Relaxed point defects in Na2Mo3Se4 (P-1)

Each is one defect in a periodic cell, named by the atoms that it adds and removes. Nearby atoms may have rearranged, and its site needn't be the most stable one. Unless it was free, the lattice is the bulk crystal's, which may come from another functional.

One Se vacancy (Mo24Na16Se31), relaxed in r2SCANh:
71
Lattice="6.1442 -6.2705 7.3816 -6.1174 8.0476 7.3804 -8.0551 -6.2541 7.3836" pbc="T T T"
Se -1.435 1.68 1.948
Na 0.034 -1.495 3.181
Se -2.378 -2.148 4.673
Mo -3.613 4.021 5.629
Mo -4.551 -3.11 5.682
Mo 2.538 -3.111 5.659
Se -2.459 1.673 5.91
Se -6.734 -4.076 6.605
Se 0.349 -4.067 6.584
Se -5.797 3.084 6.567
Mo -3.45 -0.984 6.786
Mo -2.314 -3.308 7.051
Na 6.121 -6.271 7.392
Mo 1.397 -1.992 7.73
Mo -4.748 5.128 7.718
Mo -5.692 -2.003 7.754
Mo -4.561 -4.332 8.014
Mo 2.507 -4.343 7.996
Mo -3.643 2.776 7.972
Se -1.268 -1.186 8.153
Se -5.578 -7.055 8.828
Se 1.492 -7.075 8.811
Se -4.613 0.136 8.839
Mo -3.446 -2.203 9.135
Se -2.361 -4.577 9.311
Se -8.498 2.527 9.316
Se -1.44 2.525 9.283
Se 1.434 -3.174 10.111
Se -4.706 3.953 10.09
Se -5.627 -3.17 10.162
Na -7.068 -0.521 10.531
Na -0.872 -7.816 10.555
Na 0.017 -0.599 10.58
Na -4.457 -5.839 11.049
Na 2.588 -5.838 11.046
Na -3.57 1.322 11.106
Na -10.6 1.364 11.082
Na -0.988 -3.872 11.58
Na -8.007 -3.833 11.628
Na -7.132 3.322 11.578
Se -3.322 -8.44 12.042
Se -9.461 -1.299 12.039
Se -2.409 -1.316 12.003
Se -6.594 -6.98 12.84
Se -5.704 0.029 12.841
Se 0.49 -7.032 12.852
Mo -4.62 -2.328 13.078
Se -3.425 -4.64 13.312
Se -9.525 2.587 13.344
Se -2.468 2.577 13.321
Mo -3.504 -0.187 14.139
Mo -4.395 -7.259 14.163
Mo -10.538 -0.125 14.152
Mo -3.292 -9.603 14.424
Mo -9.484 -2.472 14.404
Mo -2.351 -2.496 14.4
Na -7.762 -5.101 14.736
Na -0.944 -5.373 14.76
Na -7.058 1.759 14.767
Mo -5.728 -1.259 15.09
Mo -4.591 -3.494 15.346
Se -8.362 -0.479 15.533
Se -1.322 -0.421 15.539
Se -2.239 -7.555 15.574
Se -5.568 -6.113 16.213
Mo -4.43 -8.491 16.497
Mo -10.57 -1.367 16.484
Mo -3.492 -1.398 16.476
Se -5.666 -2.371 17.483
Na -8.084 -2.994 18.97
Se -6.588 -6.131 20.218
